Relaxed structures: P63/mmc Re(0001) on P3121 AlAsO4(0001)

13 cells of Re(0001) on 4 of AlAsO4(0001), with [52-70] along [11-20]; the film is strained by +0.0% and +0.0% in the plane and +0.1% along its normal. The learned potential PET-MAD placed the film on the substrate, for up to three pairs of terminations. DFT then relaxed up to 6 Å on each side of the interface, with the rest of the substrate held and the rest of the film rigid, and the same atoms of each slab alone.

The interface (Al20As20O80Re78), relaxed in r2SCAN+rVV10:
198
Lattice="9.917 0 0 -4.9585 8.5884 0 0 0 44.8" pbc="T T F"
O 3.494 8.471 7.018
O 1.293 5.022 7.298
O -2.058 8.518 7.291
O -1.445 3.901 7.415
Al 4.256 1.014 7.497
O 5.782 4.18 7.46
O 5.675 0.034 7.731
Al -2.66 5.194 7.8
As 7.442 0.261 8.197
As 0.023 4.566 8.163
O 3.868 2.511 8.375
O -3.512 6.684 8.505
As 4.735 3.927 8.788
As -2.834 8.201 8.813
O -1.172 5.628 8.989
O 7.306 1.677 9.061
O 1.161 0.906 9.201
O 3.72 5.197 9.151
O 0.611 3.686 9.52
O 2.937 7.861 9.586
O -1.623 8.152 9.959
O 5.757 3.74 10.07
Al 1.283 2.336 10.364
Al 3.776 6.564 10.359
Al 6.499 2.178 10.492
Al -1.051 6.541 10.49
O 2.931 2.506 11.024
O 0.546 6.844 11.031
O 5.448 6.797 11.013
O 7.91 2.769 11.245
O 5.39 1.583 11.758
O 0.441 1.688 11.767
O -2.026 5.998 11.834
O 2.933 5.977 11.793
As -1.114 1.929 12.354
As 3.845 1.929 12.354
As -3.593 6.223 12.354
As 1.366 6.223 12.354
O 3.237 0.441 12.847
O 8.195 0.441 12.847
O 0.758 4.735 12.847
O 5.716 4.735 12.847
O -1.241 2.978 13.668
O 3.717 2.978 13.668
O -3.72 7.272 13.668
O 1.238 7.272 13.668
Al 2.241 0 14.222
Al 7.199 0 14.222
Al -0.239 4.294 14.222
Al 4.72 4.294 14.222
O 1.238 1.317 14.775
O 6.197 1.317 14.775
O -1.241 5.611 14.775
O 3.717 5.611 14.775
O 0.758 3.853 15.596
O 5.716 3.853 15.596
O -1.722 8.147 15.596
O 3.237 8.147 15.596
As 1.366 2.365 16.089
As 6.324 2.365 16.089
As -1.114 6.66 16.089
As 3.845 6.66 16.089
O 2.958 2.583 16.582
O 7.917 2.583 16.582
O 0.479 6.877 16.582
O 5.437 6.877 16.582
O 0.521 1.73 17.403
O 5.48 1.73 17.403
O -1.958 6.025 17.403
O 3 6.025 17.403
Al -1.12 1.94 17.957
Al 3.838 1.94 17.957
Al -3.6 6.235 17.957
Al 1.359 6.235 17.957
O 3.199 0.414 18.511
O 8.158 0.414 18.511
O 0.72 4.708 18.511
O 5.679 4.708 18.511
O -1.236 3.024 19.332
O 3.722 3.024 19.332
O -3.716 7.318 19.332
O 1.243 7.318 19.332
As -0.227 4.263 19.83
As 4.704 4.293 19.802
As -2.715 8.572 19.835
As 2.245 8.567 19.825
O 6.22 1.244 20.308
O 3.723 5.564 20.254
O 1.342 1.262 20.438
O -1.215 5.498 20.387
O 0.791 3.868 21.093
O 5.715 3.922 21.086
O -1.761 8.096 21.125
O 3.231 8.136 21.124
Al 6.47 2.433 21.571
Al -1.07 6.624 21.716
Al 3.862 6.589 21.657
Al 1.464 2.421 21.778
O 8.144 2.564 22.033
O 5.532 6.708 22.215
O 0.551 6.989 22.228
O 3.083 2.936 22.31
O 5.594 1.942 23.032
O 2.959 5.923 22.988
O 0.609 1.749 23.225
O -1.958 5.946 23.195
As 8.573 1.734 23.497
As 4.008 2.166 23.508
As 1.39 6.235 23.495
O 3.204 0.698 23.705
As -3.629 6.325 23.668
O 0.55 4.787 23.778
Al 1.611 0.907 24.521
O -1.591 3.159 24.542
Al -1.052 4.857 24.586
O 5.759 5.07 24.598
O -3.683 7.751 24.584
O 1.429 7.253 24.812
O 3.929 2.929 25.047
O 8.707 0.219 25.76
Re 2.592 2.06 26.713
Re 7.954 3.292 26.836
Re 5.998 5.256 26.848
Re 1.425 6.613 26.835
Re 7.11 0.685 26.911
Re 0.009 1.378 26.905
Re 5.221 2.609 26.898
Re 0.698 3.992 26.921
Re -1.22 5.942 26.895
Re 4.144 7.223 26.925
Re -3.094 7.856 26.883
Re -0.471 8.559 26.939
Re 3.357 4.639 26.962
Re 1.467 0.869 28.944
Re 8.688 0.218 28.993
Re 4.093 1.547 28.967
Re 6.791 2.217 28.991
Re -0.488 2.871 28.985
Re 2.201 3.508 28.988
Re 4.892 4.179 28.994
Re -2.371 4.84 28.953
Re 0.299 5.511 29.002
Re 2.954 6.166 29.001
Re 5.659 6.817 28.999
Re -1.612 7.484 29.024
Re 1.068 8.126 28.984
Re 4.507 0.001 31.297
Re 7.172 0.651 31.295
Re -0.073 1.316 31.292
Re 2.592 1.97 31.314
Re 5.273 2.633 31.295
Re 7.938 3.302 31.296
Re 0.691 3.956 31.289
Re 3.357 4.622 31.293
Re 6.027 5.274 31.307
Re -1.223 5.941 31.305
Re 1.446 6.597 31.31
Re 4.128 7.259 31.298
Re -3.126 7.927 31.291
Re 8.693 0.226 33.454
Re 1.446 0.886 33.454
Re 4.116 1.547 33.454
Re 6.786 2.208 33.454
Re -0.461 2.868 33.454
Re 2.209 3.529 33.454
Re 4.879 4.19 33.454
Re -2.368 4.85 33.454
Re 0.302 5.511 33.454
Re 2.972 6.171 33.454
Re 5.642 6.832 33.454
Re -1.605 7.493 33.454
Re 1.065 8.153 33.454
Re 4.495 0.005 35.715
Re 7.166 0.666 35.715
Re -0.082 1.327 35.715
Re 2.588 1.987 35.715
Re 5.258 2.648 35.715
Re 7.928 3.308 35.715
Re 0.681 3.969 35.715
Re 3.351 4.63 35.715
Re 6.021 5.29 35.715
Re -1.226 5.951 35.715
Re 1.444 6.612 35.715
Re 4.114 7.272 35.715
Re -3.133 7.933 35.715
Re 8.692 0.225 37.834
Re 1.445 0.886 37.834
Re 4.115 1.547 37.834
Re 6.785 2.207 37.834
Re -0.462 2.868 37.834
Re 2.208 3.529 37.834
Re 4.878 4.189 37.834
Re -2.369 4.85 37.834
Re 0.301 5.511 37.834
Re 2.971 6.171 37.834
Re 5.641 6.832 37.834
Re -1.606 7.493 37.834
Re 1.064 8.153 37.834

The strained slab of P63/mmc Re(0001) alone (Re78), relaxed in r2SCAN+rVV10:
78
Lattice="9.917 0 0 -4.9585 8.5884 0 0 0 24" pbc="T T F"
Re 4.523 0.028 6.546
Re 7.193 0.688 6.546
Re -0.054 1.349 6.546
Re 2.616 2.01 6.546
Re 5.286 2.67 6.546
Re 7.956 3.331 6.546
Re 0.709 3.992 6.546
Re 3.379 4.652 6.546
Re 6.049 5.313 6.546
Re -1.198 5.973 6.546
Re 1.472 6.634 6.546
Re 4.142 7.295 6.546
Re -3.105 7.955 6.546
Re 8.708 0.253 8.633
Re 1.461 0.913 8.633
Re 4.131 1.574 8.633
Re 6.801 2.235 8.633
Re -0.446 2.895 8.633
Re 2.224 3.556 8.633
Re 4.894 4.217 8.633
Re -2.353 4.877 8.633
Re 0.317 5.538 8.633
Re 2.987 6.199 8.633
Re 5.657 6.859 8.633
Re -1.59 7.52 8.633
Re 1.08 8.181 8.633
Re 4.534 0.032 10.947
Re 7.204 0.693 10.947
Re -0.043 1.353 10.948
Re 2.627 2.014 10.947
Re 5.296 2.675 10.947
Re 7.966 3.335 10.948
Re 0.72 3.996 10.947
Re 3.389 4.656 10.947
Re 6.059 5.317 10.947
Re -1.188 5.978 10.948
Re 1.482 6.638 10.947
Re 4.152 7.299 10.948
Re -3.095 7.96 10.948
Re 8.72 0.263 13.107
Re 1.473 0.923 13.107
Re 4.143 1.584 13.107
Re 6.813 2.245 13.107
Re -0.434 2.905 13.107
Re 2.236 3.566 13.107
Re 4.906 4.227 13.107
Re -2.341 4.887 13.107
Re 0.329 5.548 13.107
Re 2.999 6.208 13.107
Re 5.669 6.869 13.107
Re -1.578 7.53 13.107
Re 1.092 8.191 13.107
Re 4.523 0.042 15.368
Re 7.193 0.703 15.368
Re -0.054 1.364 15.368
Re 2.616 2.024 15.368
Re 5.285 2.685 15.368
Re 7.956 3.345 15.368
Re 0.708 4.006 15.368
Re 3.378 4.667 15.368
Re 6.048 5.327 15.368
Re -1.199 5.988 15.368
Re 1.471 6.649 15.368
Re 4.141 7.309 15.368
Re -3.106 7.97 15.368
Re 8.72 0.262 17.488
Re 1.473 0.923 17.488
Re 4.143 1.584 17.488
Re 6.812 2.244 17.488
Re -0.435 2.905 17.488
Re 2.235 3.566 17.488
Re 4.905 4.226 17.488
Re -2.342 4.887 17.488
Re 0.328 5.548 17.488
Re 2.998 6.208 17.488
Re 5.668 6.869 17.488
Re -1.579 7.529 17.488
Re 1.091 8.19 17.488
